Relaxed structures: Im-3m W(100) on P21/c TaON(11-1)

4 cells of W(100) on 1 of TaON(11-1), with [010] along [101]; the film is strained by +4.1% and −0.1% in the plane and −1.3% along its normal. The learned potential PET-MAD placed the film on the substrate, for up to three pairs of terminations. DFT then relaxed up to 6 Å on each side of the interface, with the rest of the substrate held and the rest of the film rigid, and the same atoms of each slab alone.

The interface (N24O24Ta24W32), relaxed in r2SCAN+rVV10:
104
Lattice="6.5438 0 0 3.1038 6.3443 0 0 0 43.2" pbc="T T F"
O 4.089 2.143 6.731
N 1.186 1.317 7.028
N 5.754 4.385 7.073
O 5.665 0.135 7.487
Ta 5.869 2.36 7.497
Ta 4.271 5.789 7.74
O 2.901 4.214 7.779
Ta 7.475 5.063 8.044
Ta 2.66 2.187 8.075
N 3.007 0.143 8.51
N 7.354 3.153 8.747
O 4.774 2.341 9.096
O 3.967 6.031 9.671
N 7.826 5.365 10.061
N 2.562 2.02 10.246
Ta 5.969 6.264 10.551
Ta 7.719 3.397 10.792
O 5.7 4.272 10.761
Ta 4.399 2.723 11.018
O 6.407 1.862 11.103
Ta 9.214 6.247 11.291
N 3.019 4.136 11.546
N 4.255 0.787 11.774
O 1.554 0.071 12.105
O 7.421 3.72 12.778
N 4.733 3.007 13.112
N 9.066 6.002 13.342
Ta 2.867 3.895 13.599
O 2.597 1.918 13.83
Ta 4.587 1.079 13.873
Ta 1.284 0.357 14.075
O 6.378 5.863 14.118
Ta 6.108 3.886 14.349
N 6.453 1.779 14.606
N 4.242 4.774 14.836
O 8.098 4.061 15.17
O 4.317 1.366 15.843
N 1.629 0.652 16.177
N 5.963 3.648 16.407
Ta 6.307 1.541 16.664
Ta 4.587 5.069 16.938
O 9.141 5.908 16.895
Ta 7.828 4.348 17.14
O 3.274 3.509 17.183
Ta 3.004 1.532 17.414
N 6.453 5.769 17.671
N 7.683 2.42 17.901
O 4.994 1.707 18.235
O 4.317 5.356 18.908
N 8.173 4.632 19.243
N 2.856 1.297 19.469
Ta 6.302 5.519 19.734
Ta 1.489 2.706 20.005
O 6.049 3.553 20.021
O 6.691 1.141 20.21
Ta 4.72 1.961 20.204
Ta 2.982 5.535 20.467
N 3.368 3.424 20.741
N 4.556 0.052 20.976
O 4.992 5.774 21.31
O 7.813 2.819 21.989
N 5.051 2.195 22.301
N 2.832 5.273 22.532
Ta 3.225 3.169 22.756
Ta 4.925 0.285 23.202
Ta 4.651 5.949 23.264
O 2.944 1.185 23.447
O 6.688 5.125 23.39
Ta 6.377 3.044 23.556
N 4.555 4.072 24.011
N 6.852 1.059 24.086
O 1.855 3.271 24.319
W 2.066 1.347 25.552
W 5.567 1.358 25.739
W 5.284 4.584 25.82
W 8.54 4.533 25.86
W 3.724 2.968 27.239
W 6.916 6.154 27.231
W 6.987 2.975 27.273
W 3.656 6.122 27.26
W 2.127 1.388 28.813
W 5.39 1.381 28.844
W 5.315 4.564 28.855
W 8.582 4.558 28.86
W 3.718 2.97 30.367
W 6.993 2.971 30.369
W 3.643 6.148 30.366
W 6.914 6.148 30.37
W 2.127 1.39 31.95
W 5.399 1.39 31.95
W 5.315 4.562 31.95
W 8.587 4.562 31.95
W 3.722 2.976 33.464
W 6.994 2.976 33.464
W 3.638 6.149 33.464
W 6.91 6.149 33.464
W 2.13 1.391 35.106
W 5.402 1.391 35.106
W 5.318 4.563 35.106
W 8.59 4.563 35.106
W 3.728 2.975 36.449
W 7 2.975 36.449
W 3.644 6.148 36.449
W 6.916 6.148 36.449

The strained slab of Im-3m W(100) alone (W32), relaxed in r2SCAN+rVV10:
32
Lattice="6.5438 0 0 3.1038 6.3443 0 0 0 24" pbc="T T F"
W 2.057 1.331 6.737
W 5.329 1.331 6.737
W 5.245 4.504 6.737
W 8.517 4.504 6.737
W 3.649 2.918 8.078
W 6.921 2.918 8.078
W 3.565 6.091 8.078
W 6.837 6.091 8.078
W 2.055 1.332 9.694
W 5.327 1.332 9.694
W 5.243 4.504 9.694
W 8.515 4.504 9.694
W 3.649 2.919 11.21
W 6.921 2.919 11.21
W 3.565 6.091 11.21
W 6.837 6.091 11.21
W 2.055 1.333 12.793
W 5.327 1.333 12.793
W 5.243 4.505 12.793
W 8.514 4.505 12.793
W 3.649 2.919 14.307
W 6.921 2.919 14.307
W 3.565 6.091 14.307
W 6.837 6.091 14.307
W 2.058 1.333 15.949
W 5.329 1.333 15.949
W 5.245 4.506 15.949
W 8.517 4.506 15.949
W 3.655 2.918 17.292
W 6.927 2.918 17.292
W 3.571 6.09 17.292
W 6.843 6.09 17.292
